Relaxed crystal structures

InGeSe (P-3m1), relaxed in HSE06+D3:
{"group": "P-3m1", "cell": {"a": 3.973, "c": 11.524}, "sites": [["In", "2d", "1/3", "2/3", 0.2616], ["Ge", "2d", "1/3", "2/3", 0.0358], ["Se", "2d", "1/3", "2/3", 0.6291]]}

InGe2Se (P-3m1), relaxed in HSE06+D3:
{"group": "P-3m1", "cell": {"a": 3.983, "c": 14.717}, "sites": [["In", "2d", "1/3", "2/3", 0.3143], ["Ge", "2c", 0, 0, 0.0827], ["Ge", "2d", "1/3", "2/3", 0.1378], ["Se", "2d", "1/3", "2/3", 0.6006]]}

InGe2Se (P3m1), relaxed in HSE06+D3:
{"group": "P3m1", "cell": {"a": 3.981, "c": 14.681}, "sites": [["In", "1b", "1/3", "2/3", 0.3149], ["In", "1c", "2/3", "1/3", 0.6844], ["Ge", "1a", 0, 0, 0.0823], ["Ge", "1a", 0, 0, 0.9166], ["Ge", "1b", "1/3", "2/3", 0.1376], ["Ge", "1c", "2/3", "1/3", 0.8613], ["Se", "1a", 0, 0, 0.4004], ["Se", "1b", "1/3", "2/3", 0.5992]]}

In2AsSe (P-3m1), relaxed in HSE06+D3:
{"group": "P-3m1", "cell": {"a": 4.148, "c": 15.071}, "sites": [["In", "2c", 0, 0, 0.0918], ["In", "2d", "1/3", "2/3", 0.3283], ["As", "2d", "1/3", "2/3", 0.1593], ["Se", "2d", "1/3", "2/3", 0.5964]]}

InGeSe (P-3m1), relaxed in HSE06+D3:
{"group": "P-3m1", "cell": {"a": 4.076, "c": 10.93}, "sites": [["In", "2d", "1/3", "2/3", 0.6041], ["Ge", "2d", "1/3", "2/3", 0.0324], ["Se", "2d", "1/3", "2/3", 0.2509]]}
